Relaxed structures: Sn on InAlP2(001)

The contact is strained to fit the semiconductor's face, in one or more orientations, and the learned potential PET-MAD chose the terminations. DFT then relaxed each cell, with the semiconductor's middle held.

A periodic cell with two interfaces (Al24In24P54Sn48), relaxed in r2SCAN:
150
Lattice="4.0118 8.0236 0 -8.0236 8.0236 0 -4.1609 -0.0503 40.5132" pbc="T T T"
P -2.006 4.012 0
P 2.006 4.012 0
P -6.018 8.024 0
P -2.006 8.024 0
P 2.006 8.024 0
P -2.006 12.035 0
In -2.006 2.006 1.552
In -6.018 6.018 1.552
In -2.006 6.018 1.552
In 2.006 6.018 1.552
In -6.018 10.03 1.552
In -2.006 10.03 1.552
P 0 2.006 3.104
P -4.012 6.018 3.104
P 0 6.018 3.104
P -4.012 10.03 3.104
P 0 10.03 3.104
P -4.012 14.041 3.104
Al -4.012 4.012 4.398
Al 0 4.012 4.398
Al -8.024 8.024 4.398
Al -4.012 8.024 4.398
Al 0 8.024 4.398
Al -4.012 12.035 4.398
P -2.008 4.005 5.689
P -6.018 8.024 5.692
P -2.006 8.035 5.691
P 2.006 8.004 5.693
P -6.014 12.025 5.696
P -2.009 12.042 5.697
In -2.013 1.99 7.237
In -2.009 6.02 7.231
In -6.024 6.026 7.257
In 2.014 6 7.262
In -6.013 10.02 7.259
In -2.015 10.039 7.258
P -0.009 1.957 8.79
P -0.012 5.97 8.781
P -4.008 6.062 8.791
P -4.015 10.031 8.829
P 0.001 10.046 8.791
P -4.004 14.036 8.832
Al -0.018 8 10.032
Al -0.022 3.949 10.078
Al -3.99 4.059 10.065
Al -8.021 8.011 10.141
Al -4.014 8.035 10.144
Al -4.013 12.032 10.13
P -2.013 4.014 11.398
P -1.973 7.986 11.392
P 1.953 8.002 11.36
P -6.059 12.04 11.374
P -1.956 12.005 11.382
P -6.019 8.04 11.464
Sn -2.486 1.981 12.95
Sn -5.961 5.961 13.049
Sn 1.495 6.012 12.99
Sn -1.493 9.994 12.982
Sn -1.586 5.988 13.094
Sn -5.891 10.107 13.108
Sn -8.27 10.123 14.79
Sn -4.252 13.609 14.787
Sn -3.544 10.63 14.99
Sn -3.879 5.745 15.117
Sn -0.965 4.501 16.321
Sn -7.572 7.875 16.503
Sn -4.458 8.262 16.485
Sn -5.332 3.629 16.817
Sn -6.116 12.597 16.956
Sn 1.54 7.576 17.306
Sn -1.442 8.125 17.294
Sn -2.73 2.491 17.532
Sn -6.419 4.951 19.227
Sn -8.142 11.341 19.227
Sn -4.5 8.75 19.392
Sn -1 6.159 19.516
Sn -5.081 11.635 19.527
Sn -7.311 7.75 19.644
Sn -1.667 9.542 20.012
Sn -6.235 15.456 20.321
Sn -2.838 2.543 20.453
Sn -3.759 5.733 20.539
Sn -2.245 11.783 22.067
Sn -5.62 13.103 22.085
Sn -1.283 7.472 22.219
Sn -7.112 6.755 22.536
Sn -4.692 10.214 22.933
Sn -2.641 0.811 23.035
Sn -7.801 9.713 23.018
Sn -3.378 3.749 23.132
Sn -0.398 4.739 23.104
Sn -4.206 7.313 23.072
Sn -3.457 5.834 25.549
Sn -0.538 6.108 25.679
Sn -4.713 10.233 25.844
Sn -7.585 9.781 25.881
Sn -4.191 3.546 27.409
Sn -0.094 8.461 27.43
Sn -4.104 7.939 27.48
Sn -8.116 7.497 27.577
Sn -8.23 12.014 27.562
Sn -4.212 12.489 27.588
P -2.237 3.924 29.123
P -6.174 3.991 29.089
P -6.104 7.92 29.143
P -10.159 7.967 29.092
P -2.089 8.022 29.084
P -6.207 12.048 29.165
In -2.155 5.985 30.614
In -6.16 9.976 30.64
In -6.109 5.939 30.713
In -10.141 9.958 30.678
In -2.196 10.005 30.654
In -6.22 14.042 30.716
P -4.167 1.957 32.197
P -8.17 5.975 32.214
P -4.115 5.967 32.246
P -8.148 9.98 32.23
P -4.176 9.986 32.228
P -8.217 14.004 32.244
Al -4.145 3.949 33.519
Al -8.167 7.97 33.523
Al -4.159 7.979 33.526
Al -0.163 7.994 33.522
Al -8.171 11.988 33.525
Al -4.161 11.999 33.519
P -6.16 3.962 34.812
P -2.148 3.957 34.824
P -10.183 7.975 34.813
P -6.164 7.973 34.822
P -2.159 7.979 34.827
P -6.164 11.988 34.819
In -6.167 5.967 36.373
In -2.155 5.967 36.373
In -10.179 9.979 36.373
In -6.167 9.979 36.373
In -2.155 9.979 36.373
In -6.167 13.991 36.373
P -4.161 1.956 37.925
P -8.173 5.967 37.925
P -4.161 5.967 37.925
P -8.173 9.979 37.925
P -4.161 9.979 37.925
P -8.173 13.991 37.925
Al -4.161 3.962 39.219
Al -8.173 7.973 39.219
Al -4.161 7.973 39.219
Al -0.149 7.973 39.219
Al -8.173 11.985 39.219
Al -4.161 11.985 39.219

A periodic cell with two interfaces (Al16In16P36Sn39), relaxed in r2SCAN:
107
Lattice="-8.0236 0 0 -4.0118 -8.0236 0 -0.3695 1.7152 41.5029" pbc="T T T"
P -6.018 -4.012 0
P -2.006 -4.012 0
P -6.018 0 0
P -2.006 0 0
In -10.03 -6.018 1.552
In -6.018 -6.018 1.552
In -6.018 -2.006 1.552
In -2.006 -2.006 1.552
P -8.024 -6.018 3.104
P -4.012 -6.018 3.104
P -8.024 -2.006 3.104
P -4.012 -2.006 3.104
Al -8.024 -4.012 4.398
Al -4.012 -4.012 4.398
Al -8.024 0 4.398
Al -4.012 0 4.398
P -10.03 -4.014 5.704
P -6.015 -4.009 5.703
P -6.016 -0.007 5.696
P -2.004 -0.005 5.693
In -6.007 -6.025 7.245
In -10.025 -6.029 7.253
In -6.009 -2.003 7.263
In -2.002 -2.004 7.257
P -4.007 -6.065 8.801
P -8.011 -6.011 8.802
P -8.02 -2.027 8.818
P -4.001 -1.974 8.817
Al -3.988 -4.027 10.04
Al -8.007 -4.027 10.125
Al -8.028 -0.043 10.137
Al -3.999 0.042 10.136
P -10.044 -4.05 11.377
P -5.955 -4.017 11.37
P -6.016 0.015 11.437
P -2.002 0 11.471
Sn -2.427 -2.076 13.04
Sn -5.601 -2.017 13.037
Sn -10.452 -6.006 13.08
Sn -5.62 -5.971 13.086
Sn -8.002 -2.48 14.849
Sn -8.052 -5.566 14.915
Sn -4.213 -4.005 15.324
Sn -4.119 -0.599 15.408
Sn -0.237 0.471 15.461
Sn -9.995 -4.466 17.23
Sn -6.006 -5.836 17.253
Sn -6.062 -2.603 17.253
Sn -1.957 -1.345 17.329
Sn -6.039 0.487 17.439
Sn -7.852 -7.045 19.328
Sn -7.963 -3.799 19.329
Sn -3.936 -5.314 19.365
Sn -4.013 -2.178 19.423
Sn -8.038 -0.522 19.44
Sn -9.937 -6.25 21.449
Sn -6.022 -1.365 21.502
Sn -5.918 -4.604 21.554
Sn -9.997 -2.966 21.624
Sn -1.972 0.232 21.639
Sn -8.161 -5.085 23.519
Sn -11.998 -6.651 23.56
Sn -8.008 -1.931 23.643
Sn -4.1 -0.39 23.631
Sn -4.109 -3.514 23.709
Sn -6.386 -6.393 25.557
Sn -10.228 -4.774 25.627
Sn -6.328 -3.393 25.759
Sn -1.789 -1.729 26.101
Sn -7.553 0.331 26.376
Sn -4.567 -0.299 26.711
Sn -8.433 -5.91 28.527
Sn -4.346 -5.804 28.533
Sn -8.463 -2.925 28.477
Sn -4.5 -2.798 28.453
P -6.383 -6.307 30.079
P -2.451 -2.387 30.071
P -6.476 -2.345 30.077
P -10.408 -6.277 30.167
In -6.414 -0.321 31.626
In -2.394 -0.337 31.583
In -10.431 -4.295 31.732
In -6.419 -4.326 31.674
P -8.406 -4.308 33.243
P -4.426 -4.308 33.243
P -8.425 -0.308 33.178
P -4.391 -0.306 33.171
Al -8.409 -6.329 34.504
Al -4.405 -6.329 34.505
Al -8.406 -2.295 34.516
Al -4.399 -2.292 34.512
P -10.416 -6.317 35.802
P -6.404 -6.318 35.809
P -6.399 -2.29 35.813
P -2.389 -2.295 35.809
In -10.399 -4.302 37.363
In -6.387 -4.302 37.363
In -6.387 -0.291 37.363
In -2.375 -0.291 37.363
P -8.393 -4.302 38.915
P -4.381 -4.302 38.915
P -8.393 -0.291 38.915
P -4.381 -0.291 38.915
Al -8.393 -6.308 40.209
Al -4.381 -6.308 40.209
Al -8.393 -2.297 40.209
Al -4.381 -2.297 40.209
